Relaxed crystal structures

CoSnC4O4Cl3 (R3), relaxed in r2SCAN+rVV10:
{"group": "R3", "cell": {"a": 9.844, "c": 9.003}, "sites": [["Co", "3a", 0, 0, 0], ["Sn", "3a", 0, 0, 0.2769], ["C", "3a", 0, 0, 0.8033], ["C", "9b", 0.1991, 0.0474, 0.0181], ["O", "3a", 0, 0, 0.6773], ["O", "9b", 0.0846, 0.3398, 0.6947], ["Cl", "9b", 0.0059, 0.787, 0.3844]]}

SnCl2 (R-3), relaxed in r2SCAN+rVV10:
{"group": "R-3", "cell": {"a": 15.815, "c": 9.072}, "sites": [["Sn", "18f", 0.1184, 0.3674, 0.148], ["Cl", "18f", 0.0415, 0.1788, 0.3632], ["Cl", "18f", 0.3087, 0.3857, -0.0471]]}

SnCl2 (P63/m), relaxed in r2SCAN+rVV10:
{"group": "P6_3/m", "cell": {"a": 11.603, "c": 4.197}, "sites": [["Sn", "6h", 0.1128, 0.4143, 0.25], ["Cl", "6h", 0.2456, 0.2338, 0.25], ["Cl", "6h", 0.5136, 0.131, 0.25]]}

SnCl2 (R-3), relaxed in r2SCAN+rVV10:
{"group": "R-3", "cell": {"a": 11.105, "c": 15.865}, "sites": [["Sn", "18f", 0.4271, 0.1563, 0.0291], ["Cl", "18f", 0.3802, -0.1332, 0.068], ["Cl", "18f", 0.2269, 0.2497, 0.08]]}

SnCl2 (P21/c), relaxed in r2SCAN+rVV10:
{"group": "P2_1/c", "cell": {"a": 6.86, "b": 7.186, "c": 7.432, "beta": 101.25}, "sites": [["Sn", "4e", 0.277, 0.0192, 0.1687], ["Cl", "4e", 0.0678, 0.1589, -0.1487], ["Cl", "4e", 0.5986, 0.2446, 0.0211]]}

SnCl2 (I-4), relaxed in r2SCAN+rVV10:
{"group": "I-4", "cell": {"a": 8, "c": 13.575}, "sites": [["Sn", "8g", 0.2508, 0.0057, 0.1195], ["Cl", "8g", 0.2764, 0.0206, -0.0666], ["Cl", "8g", 0.5113, 0.2217, 0.1232]]}

SnCl2 (P21/c), relaxed in r2SCAN:
{"group": "P2_1/c", "cell": {"a": 6.89, "b": 7.612, "c": 7.536, "beta": 101.28}, "sites": [["Sn", "4e", 0.2767, 0.017, 0.1604], ["Cl", "4e", 0.0679, 0.1626, -0.133], ["Cl", "4e", 0.5973, 0.2216, 0.0308]]}
